Relaxed surfaces of Zr5N2 (C2/c)

Miller indices refer to the conventional cell with roughly a = 14.5 Å, b = 5.6 Å, c = 6.3 Å, beta = 104.3°. A slab's termination, or an adsorbate's site, needn't be the most stable one. Unless it was free, the lattice is the bulk crystal's, which may come from another functional.

A (22-1) slab with Zr13 beyond the crystal's formula (N14Zr48), relaxed in r2SCAN:
62
Lattice="7.7598 0 0 -2.9521 12.7804 0 0 0 25.4854" pbc="T T F"
Zr 1.06 4.278 7.734
Zr -1.058 6.78 7.74
Zr 4.606 9.326 7.728
Zr 2.49 11.948 7.776
Zr 5.801 3.769 8.113
Zr 3.603 6.378 8.124
Zr 1.494 8.967 8.135
Zr -0.632 11.389 8.204
Zr 0.1 1.281 8.359
N -0.488 5.123 9.052
N 5.175 7.634 9.066
Zr 3.203 3.815 10.029
Zr 1.066 6.468 10.011
Zr -1.012 8.966 10.036
Zr 5.364 1.174 10.115
Zr 4.592 11.518 10.088
N 1.285 8.727 10.319
N -0.849 11.201 10.316
Zr 2.289 0.658 10.545
Zr 0.048 3.49 10.513
Zr 5.739 5.96 10.504
Zr 3.538 8.434 10.473
Zr 1.412 10.962 10.617
N 3.766 2.106 11.421
N 2.982 12.334 11.523
Zr 7.471 0.953 12.41
Zr 5.362 3.43 12.432
Zr 0.982 8.417 12.543
Zr -1.105 10.949 12.506
Zr 3.199 5.958 12.612
N 5.479 5.688 12.732
N -0.122 3.178 12.754
Zr 4.376 0.448 12.942
Zr 2.158 2.908 12.873
Zr 3.51 10.697 12.98
Zr -0.004 5.436 13.053
Zr 5.646 7.913 13.075
N -0.577 9.312 13.962
N 1.591 6.759 14.064
Zr 3.069 8.208 14.941
Zr 0.993 10.684 14.868
Zr 1.82 0.432 15.013
Zr -0.382 2.906 14.981
Zr 5.309 5.376 14.972
N 4.072 0.139 15.166
N 3.254 10.446 15.169
Zr -0.007 7.691 15.371
Zr -2.187 10.128 15.397
Zr 3.417 12.68 15.449
Zr 4.291 2.398 15.475
Zr 2.154 5.051 15.457
N 0.182 1.232 16.42
N 5.845 3.743 16.433
Zr 5.257 7.585 17.127
Zr 3.037 10.257 17.281
Zr 1.754 2.488 17.361
Zr -0.444 5.097 17.372
Zr 0.912 12.68 17.351
Zr 6.415 2.085 17.746
Zr -0.085 9.698 17.709
Zr 4.298 4.588 17.751
Zr -2.2 12.32 17.757

A (22-1) slab with Zr25 beyond the crystal's formula (N10Zr50), relaxed in r2SCAN:
60
Lattice="7.7598 0 0 -2.9521 12.7804 0 0 0 25.4854" pbc="T T F"
Zr 5.392 1.128 7.671
Zr 3.164 3.782 7.723
Zr 1.039 6.337 7.748
Zr -1.093 8.783 7.687
Zr 4.504 11.503 7.706
Zr 0.15 3.295 8.126
Zr 1.447 10.986 8.126
Zr 2.272 0.853 8.187
Zr 5.684 5.957 8.158
Zr 3.653 8.46 8.26
N 2.975 12.283 9.063
Zr 5.347 3.327 9.927
Zr 7.42 0.902 10.011
Zr -1.123 10.855 9.963
Zr 3.054 5.948 10.052
Zr 0.993 8.426 10.107
N -0.148 3.144 10.294
Zr 4.386 0.326 10.508
Zr 3.491 10.68 10.545
Zr 2.1 2.937 10.569
Zr 0.029 5.374 10.589
Zr 5.65 7.938 10.601
N -0.564 9.306 11.548
N 1.546 6.771 11.562
Zr 1.013 10.666 12.435
Zr -0.442 2.893 12.514
Zr 5.262 5.41 12.512
Zr 3.071 8.158 12.474
Zr 1.755 0.391 12.567
N 4.04 0.139 12.709
N 3.286 10.377 12.777
Zr -2.188 10.125 12.918
Zr 4.255 2.358 13.011
Zr 2.064 5.105 12.974
Zr 0.008 7.623 12.971
Zr 3.361 12.631 13.05
N 0.131 1.21 13.938
N 5.78 3.745 13.923
Zr 1.676 2.578 14.884
Zr -0.462 5.142 14.896
Zr 5.226 7.579 14.916
Zr 0.883 12.616 14.94
Zr 2.941 10.19 14.977
N -0.285 7.372 15.191
Zr 6.333 2.089 15.378
Zr 4.272 4.568 15.433
Zr -0.094 9.614 15.474
Zr -2.263 12.441 15.522
Zr 1.979 7.189 15.558
N 1.4 11.014 16.423
Zr 3.674 2.056 17.226
Zr 1.643 4.559 17.328
Zr 5.055 9.663 17.299
Zr -0.584 7.221 17.36
Zr 2.927 12.31 17.359
Zr 6.288 4.179 17.737
Zr 0.659 1.733 17.798
Zr 4.163 6.734 17.763
Zr 1.934 9.388 17.814
Zr -0.13 11.793 17.779

A (22-1) slab with Zr18 beyond the crystal's formula (N12Zr48), relaxed in r2SCAN:
60
Lattice="7.7598 0 0 -2.9521 12.7804 0 0 0 25.4854" pbc="T T F"
Zr 5.436 1.165 7.737
Zr -1.045 8.756 7.725
Zr 4.529 11.513 7.697
Zr 1.084 6.376 7.787
Zr 5.758 5.888 8.083
Zr 0.138 3.362 8.191
Zr 1.438 11.046 8.161
Zr 2.292 0.682 8.345
Zr 3.649 8.557 8.292
N 3.025 12.31 9.073
Zr 7.469 0.936 10.009
Zr 5.399 3.367 9.973
Zr -1.136 10.811 9.975
Zr 3.117 5.998 10.107
Zr 1.013 8.461 10.116
N 5.441 5.629 10.184
N -0.156 3.194 10.315
Zr 4.414 0.324 10.518
Zr 2.092 2.957 10.555
Zr -0.015 5.43 10.602
Zr 5.686 7.863 10.6
Zr 3.494 10.718 10.559
N 1.565 6.775 11.538
N -0.581 9.304 11.568
Zr 1.008 10.66 12.442
Zr 1.756 0.412 12.526
Zr -0.445 2.891 12.527
Zr 5.227 5.338 12.455
Zr 3.089 8.167 12.47
N 4.036 0.126 12.71
N 3.29 10.39 12.776
Zr 4.237 2.349 13.016
Zr 2.1 5.178 13.03
Zr 0.012 7.625 12.958
Zr -2.19 10.104 12.959
Zr 3.366 12.637 13.043
N 0.147 1.212 13.917
N 5.761 3.741 13.947
Zr 1.64 2.653 14.885
Zr -0.418 5.086 14.883
Zr 5.234 7.559 14.93
Zr 0.881 12.578 14.926
Zr 2.912 10.192 14.968
N -0.278 7.322 15.17
N 1.885 4.887 15.302
Zr 6.313 2.055 15.369
Zr 4.21 4.518 15.378
Zr 1.928 7.149 15.512
Zr -0.143 9.579 15.476
Zr -2.249 12.486 15.51
N 1.35 10.986 16.412
Zr 5.034 9.834 17.141
Zr 3.678 1.959 17.194
Zr -0.572 7.154 17.295
Zr 2.936 12.25 17.325
Zr 1.568 4.628 17.402
Zr 6.242 4.14 17.698
Zr 1.89 9.351 17.748
Zr 0.612 1.76 17.761
Zr -0.154 11.783 17.788
